Computed properties of Fr3KBr2Cl2 (Cmmm)

This crystal was built from Fr3KBr4 (Cmmm; itself a constructed crystal) by replacing 50% of the Br by Cl in an ordered pattern.

Method
HSE06: hybrid DFT (VASP), gave the structure
r2SCAN: meta-GGA DFT (VASP), relaxed for itself
PET-MAD-S 1.6+D3(BJ): machine-learned potential, relaxed for itself
MS0: meta-GGA DFT (VASP), relaxed for itself

Computing times, on virtual CPUs of a shared Intel Xeon server
Method | k-points | One run
HSE06 (VASP) | 2×2×3 | 6.8 min on 2 CPUs
r2SCAN (VASP) | 3×3×5 | 4.4 min on 1 CPU
MS0 (VASP) | 3×3×5 | 4.7 min on 1 CPU
LAK (VASP) | 3×3×5 | 3.5 min on 2 CPUs
DD-RSH-CAM (VASP) | 2×2×3 | 6.3 min on 2 CPUs
PET-MAD-S 1.6+D3(BJ) | n/a | under 1 s on 1 CPU
One run is the wall time to compute the 8-atom cell from scratch, at fixed geometry with those k-points, plus any analysis of its bands, orbitals and charges, which differs between methods. One run of DD-RSH-CAM (VASP) leaves out the run for its permittivity. Semilocal runs correct the energies, forces and stresses of HSE06 (VASP) for a coarse k-mesh, and a single run's time leaves them out.

The formation energy's elemental references include the Br2 molecule. MS0 is the first meta-GGA “made simple”. MS0 typically makes a semiconductor's gap 0.6 eV too narrow. The HSE06 k-mesh is coarse, which can put its gap about 0.05 eV off.

Structure
Orthorhombic, Cmmm (No. 65), with a = 10.097 Å, b = 14.479 Å, c = 5.014 Å
K 2b (0, 1/2, 0)
Br 4h (0.2714, 0, 1/2)
Cl 4i (0, 0.2577, 0)
Fr 2a (0, 0, 0), 4f (1/4, 1/4, 1/2)

K has 4 Br at 3.41 and 2 Cl at 3.51 Å.

Properties
Property | HSE06 | r2SCAN | PET-MAD-S 1.6+D3(BJ) | MS0
Band gap (eV) | 5.11 | 4.51 | n/a | 4.70
Formation energy (eV/atom) | −1.928 | −2.087 | −2.103 | −1.988
Volume per atom (Å³) | 45.81 | 44.95 | 43.58 | 44.97
Bulk modulus (GPa) | 12 | 13 | n/a | n/a
Harmonic-mean electron mass (m_e) | n/a | 0.373 | n/a | 0.385
Shear modulus (GPa) | 6 | 6 | n/a | n/a
Debye temperature from elasticity (K) | 109 | 109 | n/a | n/a

In HSE06 the gap is indirect; the conduction edge is mainly Fr s and Br s. The hybrid DD-RSH-CAM in the program VASP disagrees on the band gap, giving 7.11 eV.

Stability
At 0 K, PBEsol in the program VASP finds a vibration that is very soft or unstable.